Relaxed structures: MnRu2Ga

Biaxial strain was applied to MnRu2Ga in the (10-10) plane. Positive strain is tensile. The atoms and the rest of the lattice relaxed, so that the only stress is the imposed one.

MnRu2Ga (R-3m), spin-polarized, relaxed in r2SCAN:
{"group": "R-3m", "cell": {"a": 4.217, "c": 10.303}, "sites": [["Ga", "3b", 0, 0, 0.5], ["Mn", "3a", 0, 0, 0], ["Ru", "6c", 0, 0, 0.25]]}

MnRu2Ga (R-3m), spin-polarized, relaxed in HSE06:
{"group": "R-3m", "cell": {"a": 4.235, "c": 10.339}, "sites": [["Ga", "3b", 0, 0, 0.5], ["Mn", "3a", 0, 0, 0], ["Ru", "6c", 0, 0, 0.2501]]}

MnRu2Ga (R-3m), -1.5% biaxial strain in the (10-10) plane, spin-polarized, relaxed in r2SCAN:
{"group": "C2/m", "cell": {"a": 7.215, "b": 4.153, "c": 4.167, "beta": 123.93}, "sites": [["Ga", "2d", 0, 0.5, 0.5], ["Mn", "2a", 0, 0, 0], ["Ru", "4i", 0.25, 0, 0.7502]]}

MnRu2Ga (R-3m), -1.5% biaxial strain in the (10-10) plane, spin-polarized, relaxed in PBEsol:
{"group": "C2/m", "cell": {"a": 7.161, "b": 4.121, "c": 4.134, "beta": 123.86}, "sites": [["Ga", "2d", 0, 0.5, 0.5], ["Mn", "2a", 0, 0, 0], ["Ru", "4i", 0.25, 0, 0.7503]]}

MnRu2Ga (R-3m), -1.5% biaxial strain in the (10-10) plane, spin-polarized, relaxed in HSE06:
{"group": "C2/m", "cell": {"a": 7.239, "b": 4.172, "c": 4.183, "beta": 123.91}, "sites": [["Ga", "2d", 0, 0.5, 0.5], ["Mn", "2a", 0, 0, 0], ["Ru", "4i", 0.25, 0, 0.7497]]}

MnRu2Ga (R-3m), -0.75% biaxial strain in the (10-10) plane, spin-polarized, relaxed in r2SCAN:
{"group": "C2/m", "cell": {"a": 7.251, "b": 4.185, "c": 4.188, "beta": 124.55}, "sites": [["Ga", "2d", 0, 0.5, 0.5], ["Mn", "2a", 0, 0, 0], ["Ru", "4i", 0.25, 0, 0.7501]]}

MnRu2Ga (R-3m), -0.75% biaxial strain in the (10-10) plane, spin-polarized, relaxed in PBEsol:
{"group": "C2/m", "cell": {"a": 7.195, "b": 4.153, "c": 4.155, "beta": 124.51}, "sites": [["Ga", "2d", 0, 0.5, 0.5], ["Mn", "2a", 0, 0, 0], ["Ru", "4i", 0.25, 0, 0.7502]]}

MnRu2Ga (R-3m), -0.75% biaxial strain in the (10-10) plane, spin-polarized, relaxed in HSE06:
{"group": "C2/m", "cell": {"a": 7.276, "b": 4.203, "c": 4.204, "beta": 124.52}, "sites": [["Ga", "2d", 0, 0.5, 0.5], ["Mn", "2a", 0, 0, 0], ["Ru", "4i", 0.25, 0.5, 0.2502]]}

MnRu2Ga (R-3m), +0.75% biaxial strain in the (10-10) plane, spin-polarized, relaxed in r2SCAN:
{"group": "C2/m", "cell": {"a": 7.27, "b": 4.248, "c": 4.231, "beta": 125.15}, "sites": [["Ga", "2d", 0, 0.5, 0.5], ["Mn", "2a", 0, 0, 0], ["Ru", "4i", 0.25, 0, 0.75]]}

MnRu2Ga (R-3m), +0.75% biaxial strain in the (10-10) plane, spin-polarized, relaxed in PBEsol:
{"group": "C2/m", "cell": {"a": 7.21, "b": 4.215, "c": 4.198, "beta": 125.15}, "sites": [["Ga", "2d", 0, 0.5, 0.5], ["Mn", "2a", 0, 0, 0], ["Ru", "4i", 0.25, 0.5, 0.2498]]}

MnRu2Ga (R-3m), +0.75% biaxial strain in the (10-10) plane, spin-polarized, relaxed in HSE06:
{"group": "C2/m", "cell": {"a": 7.303, "b": 4.267, "c": 4.248, "beta": 125.17}, "sites": [["Ga", "2d", 0, 0.5, 0.5], ["Mn", "2a", 0, 0, 0], ["Ru", "4i", 0.2499, 0.5, 0.2498]]}

MnRu2Ga (R-3m), +1.5% biaxial strain in the (10-10) plane, spin-polarized, relaxed in r2SCAN:
{"group": "C2/m", "cell": {"a": 7.238, "b": 4.28, "c": 4.254, "beta": 124.97}, "sites": [["Ga", "2d", 0, 0.5, 0.5], ["Mn", "2a", 0, 0, 0], ["Ru", "4i", 0.25, 0, 0.75]]}

MnRu2Ga (R-3m), +1.5% biaxial strain in the (10-10) plane, spin-polarized, relaxed in PBEsol:
{"group": "C2/m", "cell": {"a": 7.174, "b": 4.247, "c": 4.22, "beta": 124.97}, "sites": [["Ga", "2d", 0, 0.5, 0.5], ["Mn", "2a", 0, 0, 0], ["Ru", "4i", 0.25, 0.5, 0.2496]]}

MnRu2Ga (R-3m), +1.5% biaxial strain in the (10-10) plane, spin-polarized, relaxed in HSE06:
{"group": "C2/m", "cell": {"a": 7.272, "b": 4.299, "c": 4.27, "beta": 125.0}, "sites": [["Ga", "2d", 0, 0.5, 0.5], ["Mn", "2a", 0, 0, 0], ["Ru", "4i", 0.2498, 0.5, 0.2499]]}

MnRu2Ga (R-3m), +1.5% biaxial strain in the (10-10) plane, other dimensions held, spin-polarized, relaxed in r2SCAN:
{"group": "C2/m", "cell": {"a": 7.303, "b": 4.28, "c": 4.252, "beta": 124.93}, "sites": [["Ga", "2d", 0, 0.5, 0.5], ["Mn", "2a", 0, 0, 0], ["Ru", "4i", 0.2499, 0, 0.75]]}

MnRu2Ga (R-3m), +1.5% biaxial strain in the (10-10) plane, other dimensions held, spin-polarized, relaxed in PBEsol:
{"group": "C2/m", "cell": {"a": 7.247, "b": 4.247, "c": 4.219, "beta": 124.93}, "sites": [["Ga", "2d", 0, 0.5, 0.5], ["Mn", "2a", 0, 0, 0], ["Ru", "4i", 0.25, 0, 0.7502]]}

MnRu2Ga (R-3m), +1.5% biaxial strain in the (10-10) plane, other dimensions held, spin-polarized, relaxed in HSE06:
{"group": "C2/m", "cell": {"a": 7.335, "b": 4.299, "c": 4.268, "beta": 124.96}, "sites": [["Ga", "2d", 0, 0.5, 0.5], ["Mn", "2a", 0, 0, 0], ["Ru", "4i", 0.2497, 0.5, 0.2496]]}
